Relaxed structures: F-43m SiC(110) on Ia-3 Y2O3(110)

6 cells of SiC(110) on 1 of Y2O3(110), with [1-14] along [1-1-1]; the film is strained by −0.7% and −0.7% in the plane and +0.3% along its normal. The learned potential PET-MAD placed the film on the substrate, for up to three pairs of terminations. DFT then relaxed up to 6 Å on each side of the interface, with the rest of the substrate held and the rest of the film rigid, and the same atoms of each slab alone.

The strained slab of F-43m SiC(110) alone (72 C and 72 Si atoms), relaxed in r2SCAN+rVV10:
144
Lattice="9.167 0 0 -3.0557 8.6428 0 0 0 30.24" pbc="T T F"
C -0.195 0.625 6.628
C 3.879 2.065 6.629
C -1.214 3.506 6.628
C 2.86 4.946 6.628
C -2.232 6.387 6.628
C 1.841 7.827 6.628
Si 5.195 0.91 6.868
Si 0.102 2.351 6.867
Si 4.176 3.791 6.868
Si -0.916 5.232 6.867
Si 3.158 6.672 6.868
Si -1.935 8.112 6.867
Si 7.941 0.26 8.12
Si 2.848 1.7 8.12
Si 6.922 3.141 8.12
Si 1.829 4.581 8.12
Si 5.903 6.022 8.119
Si 0.81 7.462 8.12
C 6.429 1.346 8.162
C 1.337 2.786 8.161
C 5.411 4.227 8.161
C 0.318 5.667 8.161
C 4.392 7.108 8.161
C -0.701 8.548 8.161
C 8.946 0.615 9.712
Si 5.385 0.976 9.732
C 3.853 2.055 9.712
Si 0.293 2.418 9.731
C 7.926 3.496 9.712
Si 4.367 3.858 9.731
C 2.833 4.936 9.712
Si -0.726 5.298 9.732
C 6.907 6.376 9.711
Si 3.349 6.738 9.732
C 1.815 7.816 9.712
Si -1.744 8.178 9.731
Si 7.943 0.26 11.258
C 6.41 1.339 11.261
Si 2.85 1.7 11.258
C 1.317 2.778 11.261
Si 6.924 3.141 11.258
C 5.391 4.22 11.261
Si 1.831 4.581 11.258
C 0.299 5.66 11.262
Si 5.906 6.022 11.258
C 4.373 7.101 11.262
Si 0.813 7.462 11.258
C -0.72 8.541 11.262
C -0.214 0.617 12.805
Si 5.392 0.979 12.805
C 3.86 2.057 12.805
Si 0.299 2.419 12.805
C -1.233 3.498 12.805
Si 4.373 3.86 12.805
C 2.841 4.938 12.805
Si -0.72 5.3 12.805
C -2.251 6.379 12.805
Si 3.355 6.74 12.805
C 1.823 7.819 12.805
Si -1.738 8.181 12.805
Si 7.938 0.258 14.348
C 6.406 1.337 14.349
Si 2.845 1.699 14.348
C 1.314 2.777 14.349
Si 6.919 3.139 14.348
C 5.388 4.218 14.349
Si 1.827 4.58 14.348
C 0.295 5.659 14.349
Si 5.901 6.02 14.348
C 4.369 7.099 14.349
Si 0.808 7.461 14.348
C -0.724 8.539 14.349
C -0.214 0.617 15.892
Si 5.392 0.979 15.892
C 3.86 2.057 15.892
Si 0.299 2.419 15.892
C -1.233 3.498 15.892
Si 4.373 3.86 15.892
C 2.841 4.938 15.892
Si -0.72 5.3 15.892
C -2.251 6.379 15.892
Si 3.355 6.74 15.892
C 1.823 7.819 15.892
Si -1.738 8.181 15.892
Si 7.938 0.258 17.435
C 6.406 1.337 17.435
Si 2.845 1.699 17.435
C 1.314 2.777 17.435
Si 6.919 3.139 17.435
C 5.388 4.218 17.435
Si 1.827 4.58 17.435
C 0.295 5.659 17.435
Si 5.901 6.02 17.435
C 4.369 7.099 17.435
Si 0.808 7.461 17.435
C -0.724 8.539 17.435
C -0.211 0.618 18.973
Si 5.394 0.979 18.977
C 3.863 2.059 18.973
Si 0.301 2.42 18.977
C -1.23 3.499 18.973
Si 4.375 3.86 18.977
C 2.845 4.94 18.973
Si -0.718 5.301 18.977
C -2.248 6.38 18.973
Si 3.357 6.741 18.977
C 1.826 7.821 18.973
Si -1.736 8.181 18.977
Si 7.935 0.258 20.494
C 6.402 1.337 20.522
Si 2.842 1.698 20.494
C 1.31 2.777 20.522
Si 6.916 3.139 20.494
C 5.384 4.217 20.522
Si 1.823 4.579 20.494
C 0.291 5.658 20.522
Si 5.898 6.02 20.494
C 4.365 7.098 20.522
Si 0.805 7.46 20.494
C -0.727 8.539 20.522
C -0.191 0.627 22.065
Si 5.392 0.981 22.104
C 3.883 2.068 22.065
Si 0.3 2.421 22.104
C -1.21 3.508 22.065
Si 4.374 3.862 22.104
C 2.864 4.949 22.065
Si -0.719 5.302 22.104
C -2.228 6.389 22.065
Si 3.355 6.743 22.104
C 1.846 7.83 22.065
Si -1.738 8.183 22.104
Si 7.726 0.188 23.347
Si 2.634 1.628 23.347
Si 6.708 3.069 23.347
Si 1.615 4.509 23.347
Si 5.689 5.949 23.347
Si 0.597 7.39 23.347
C 6.436 1.35 23.59
C 1.343 2.791 23.59
C 5.417 4.231 23.59
C 0.324 5.672 23.59
C 4.399 7.112 23.59
C -0.694 8.553 23.59

The interface (72 C, 60 O, 72 Si and 40 Y atoms), relaxed in r2SCAN+rVV10:
244
Lattice="9.167 0 0 -3.0557 8.6428 0 0 0 50.4" pbc="T T F"
O 5.155 0.825 7.178
Y 1.737 5.123 7.226
O 5.423 8.007 7.192
O 3.927 5.138 7.266
Y 4.38 2.929 7.426
O -0.431 5.522 7.388
Y -1.753 7.263 7.44
O 2.05 3.072 7.512
Y 7.308 1.183 7.599
O 6.492 3.27 7.574
Y 4.395 6.605 8.804
O -0.757 8.548 8.804
O 2.039 6.404 8.935
O -0.489 2.272 9.089
Y -1.496 4.283 9.055
Y 1.501 8.625 9.122
O 6.604 6.33 9.21
Y 1.686 2.013 9.407
O 4.019 2.173 9.45
O 6.793 0.095 9.457
O 4.067 5.609 10.847
Y -1.328 7.403 10.821
O 6.594 3.25 10.868
Y 7.82 1.367 11.031
O -0.473 5.261 10.952
O 2.052 3.471 11.118
Y 1.728 5.679 11.051
O 0.85 0.788 11.207
O 0.835 7.836 11.193
Y 4.398 3.394 11.272
O 3.917 8.638 12.581
Y 7.441 4.462 12.657
O -2.329 6.713 12.662
O 3.783 1.839 12.819
Y 1.528 2.161 12.9
Y 4.583 6.482 12.9
O -0.727 2.482 12.982
O 2.329 6.251 13.138
Y 1.726 8.502 13.144
O 5.25 4.326 13.22
Y 7.838 0.94 14.528
O 2.194 3.515 14.608
O -0.862 5.123 14.616
O 0.994 0.853 14.689
Y 4.385 2.96 14.772
Y -1.726 7.282 14.772
O 5.638 1.08 14.935
O 5.117 7.377 14.927
O 0.473 7.704 14.854
Y 1.329 5.542 15.015
O 5.385 4.231 16.323
O 8.173 2.119 16.405
Y 1.329 2.301 16.4
Y 4.583 0 16.643
Y -1.528 4.321 16.643
O 2.583 6.624 16.561
O 3.529 2.018 16.724
Y 4.782 6.342 16.886
O -2.061 6.524 16.881
O 0.727 4.412 16.962
Y 4.782 3.101 18.271
O 5.638 0.939 18.431
O 0.994 1.265 18.359
O 0.473 7.563 18.35
Y 7.838 1.361 18.514
Y 1.726 5.683 18.514
O 5.117 7.789 18.596
O 6.973 3.52 18.669
O 3.917 5.128 18.678
Y -1.726 7.703 18.757
Y 4.362 0.131 20.13
O 0.876 4.315 20.096
O 3.785 2.396 20.172
O 6.83 6.173 20.338
Y 1.519 2.135 20.423
Y 4.583 6.458 20.408
O 2.342 6.8 20.471
O 8.428 1.887 20.6
Y -1.312 4.188 20.592
O -0.895 8.598 20.621
O 5.227 0.809 22.064
Y 1.76 5.293 22.078
O 6.535 3.37 22.168
O 4.127 5.143 22.187
Y 4.388 2.93 22.268
Y -1.7 7.282 22.3
O 5.234 7.757 22.335
O 2.17 3.12 22.409
Y 7.4 1.19 22.474
O -0.495 5.389 22.512
O 2.4 0.189 23.259
O -0.362 2.335 23.611
O 2.315 6.645 23.725
Y 7.594 4.034 23.981
Y 4.455 6.492 23.977
Y 1.392 8.578 23.987
Y 1.633 2 24.204
O 6.321 1.497 24.542
O 6.545 6.058 24.636
O 3.642 1.928 24.947
Si 6.374 0.96 26.13
C 1.741 4.25 26.211
C 4.848 4.482 26.153
Si 6.401 5.464 26.244
C 4.811 8.519 26.182
C 1.828 0.133 26.276
C -1.281 4.38 26.308
Si 3.417 1.09 26.385
C 1.79 8.623 26.351
Si 3.26 5.159 26.539
Si 0.197 0.767 26.556
Si 0.264 5.199 26.557
C 6.364 2.169 27.666
Si 4.864 3.293 27.695
Si -1.255 7.615 27.739
C 0.212 2.148 27.79
C 3.34 2.226 27.83
Si 1.765 3.194 27.788
Si 7.867 3.241 27.765
C 0.26 6.507 27.816
C 3.28 6.464 27.821
C 6.39 6.535 27.77
Si 4.819 7.534 27.757
Si 1.786 7.575 27.794
C 1.796 0.012 29.337
C 4.838 0.004 29.35
Si 6.354 1.097 29.283
C -1.28 4.312 29.337
C 1.766 4.302 29.338
C 4.859 4.33 29.307
Si 6.379 5.425 29.317
C 4.819 8.632 29.317
Si 0.244 1.062 29.365
Si 3.324 1.104 29.353
Si 0.243 5.395 29.373
Si 3.308 5.378 29.369
C 0.247 2.162 30.881
C 3.314 2.174 30.888
C 6.364 2.159 30.856
Si 1.779 3.239 30.885
Si 7.883 3.247 30.876
Si 4.847 3.253 30.862
C 0.254 6.49 30.885
C 3.305 6.481 30.882
C 6.366 6.493 30.869
Si -1.273 7.577 30.874
Si 1.783 7.578 30.88
Si 4.831 7.571 30.87
C 1.78 0.002 32.419
C 4.836 0.002 32.419
C 7.892 0.002 32.419
Si 0.253 1.087 32.419
Si 3.308 1.087 32.419
Si 6.364 1.087 32.419
C -1.275 4.324 32.419
C 1.78 4.324 32.419
C 4.836 4.324 32.419
Si 0.253 5.408 32.419
Si 3.308 5.408 32.419
Si 6.364 5.408 32.419
C 0.252 2.163 33.963
C 3.308 2.163 33.963
C 6.364 2.163 33.963
Si 1.781 3.248 33.962
Si 4.836 3.248 33.962
Si 7.892 3.248 33.962
C 0.253 6.484 33.963
C 3.308 6.484 33.963
C 6.364 6.484 33.963
Si -1.275 7.569 33.962
Si 1.781 7.569 33.962
Si 4.836 7.569 33.962
C 1.78 0.002 35.506
C 4.836 0.002 35.506
C 7.892 0.002 35.506
Si 0.253 1.087 35.506
Si 3.308 1.087 35.506
Si 6.364 1.087 35.506
C -1.275 4.324 35.506
C 1.78 4.324 35.506
C 4.836 4.324 35.506
Si 0.253 5.408 35.506
Si 3.308 5.408 35.506
Si 6.364 5.408 35.506
C 0.252 2.163 37.049
C 3.308 2.163 37.049
C 6.364 2.163 37.049
Si 1.781 3.248 37.049
Si 4.836 3.248 37.049
Si 7.892 3.248 37.049
C 0.253 6.484 37.049
C 3.308 6.484 37.049
C 6.364 6.484 37.049
Si -1.275 7.569 37.049
Si 1.781 7.569 37.049
Si 4.836 7.569 37.049
C 1.781 0.006 38.587
C 4.836 0.006 38.587
C 7.892 0.006 38.587
Si 0.253 1.089 38.591
Si 3.308 1.089 38.591
Si 6.364 1.089 38.591
C -1.275 4.327 38.587
C 1.781 4.327 38.587
C 4.836 4.327 38.587
Si 0.253 5.41 38.591
Si 3.308 5.41 38.591
Si 6.364 5.41 38.591
C 0.253 2.159 40.136
C 3.309 2.159 40.136
C 6.364 2.159 40.136
Si 1.781 3.244 40.109
Si 4.837 3.244 40.109
Si 7.892 3.244 40.109
C 0.253 6.481 40.136
C 3.309 6.481 40.136
C 6.364 6.481 40.136
Si -1.275 7.566 40.109
Si 1.781 7.566 40.109
Si 4.837 7.566 40.109
C 1.782 0.028 41.679
C 4.838 0.028 41.679
C 7.894 0.028 41.679
Si 0.255 1.088 41.718
Si 3.31 1.088 41.718
Si 6.366 1.088 41.718
C -1.273 4.349 41.679
C 1.782 4.349 41.679
C 4.838 4.349 41.679
Si 0.255 5.41 41.718
Si 3.31 5.41 41.718
Si 6.366 5.41 41.718
Si 1.784 3.024 42.961
Si 4.84 3.024 42.961
Si 7.896 3.024 42.961
Si -1.271 7.346 42.961
Si 1.784 7.346 42.961
Si 4.84 7.346 42.961
C 0.255 2.195 43.204
C 3.311 2.195 43.204
C 6.367 2.195 43.204
C 0.255 6.516 43.204
C 3.311 6.516 43.204
C 6.366 6.516 43.204
